Relaxed surfaces of IrSb (P63/mmc)

Miller indices refer to the conventional cell with roughly a = 4.1 Å, c = 5.6 Å. A slab's termination, or an adsorbate's site, needn't be the most stable one. Unless it was free, the lattice is the bulk crystal's, which may come from another functional.

A (10-10) slab with Sb4 beyond the crystal's formula (Ir12Sb16), relaxed in r2SCAN:
28
Lattice="6.8678 0 0 2.1364 6.5271 0 0 0 25.9559" pbc="T T F"
Sb 6.495 2.881 7.289
Sb 4.758 5.276 7.289
Sb 3.298 2.391 8.233
Sb 7.954 5.765 8.222
Ir 5.648 1.653 9.51
Ir 7.921 3.313 9.52
Ir 3.328 4.853 9.51
Ir 5.612 6.498 9.52
Sb 1.109 0.804 10.567
Sb 5.642 4.09 10.69
Sb 4.568 0.81 11.826
Sb 2.191 4.089 11.826
Ir 2.243 1.626 12.905
Ir 0 0 12.978
Ir 4.502 3.264 12.978
Ir 6.761 4.901 13.051
Sb 6.814 2.438 14.13
Sb 4.436 5.717 14.13
Sb 3.362 2.437 15.265
Sb 7.895 5.723 15.389
Ir 3.392 0.03 16.436
Ir 5.677 1.674 16.446
Ir 1.083 3.215 16.436
Ir 3.357 4.874 16.446
Sb 1.051 0.762 17.734
Sb 5.706 4.136 17.723
Sb 4.246 1.251 18.667
Sb 2.51 3.646 18.667

A (10-10) slab with Sb2 beyond the crystal's formula (Ir12Sb14), relaxed in r2SCAN:
26
Lattice="4.0308 0 0 0 11.1211 0 0 0 25.9559" pbc="T T F"
Sb 2.015 1.41 7.274
Sb 0 9.576 8.326
Sb 0 4.319 8.362
Ir 2.015 11.085 9.442
Ir 2.015 2.798 9.491
Ir 2.015 5.555 9.667
Ir 2.015 8.336 9.656
Sb 0 1.357 10.584
Sb 0 6.967 10.656
Sb 2.015 9.74 11.836
Sb 2.015 4.162 11.856
Ir 0 2.757 12.947
Ir 0 0 12.978
Ir 0 5.561 12.978
Ir 0 8.364 13.009
Sb 2.015 1.381 14.12
Sb 2.015 6.959 14.1
Sb 0 4.155 15.299
Sb 0 9.764 15.371
Ir 2.015 2.785 16.299
Ir 2.015 5.566 16.288
Ir 2.015 0.036 16.514
Ir 2.015 8.323 16.465
Sb 0 1.545 17.63
Sb 0 6.802 17.594
Sb 2.015 9.711 18.682
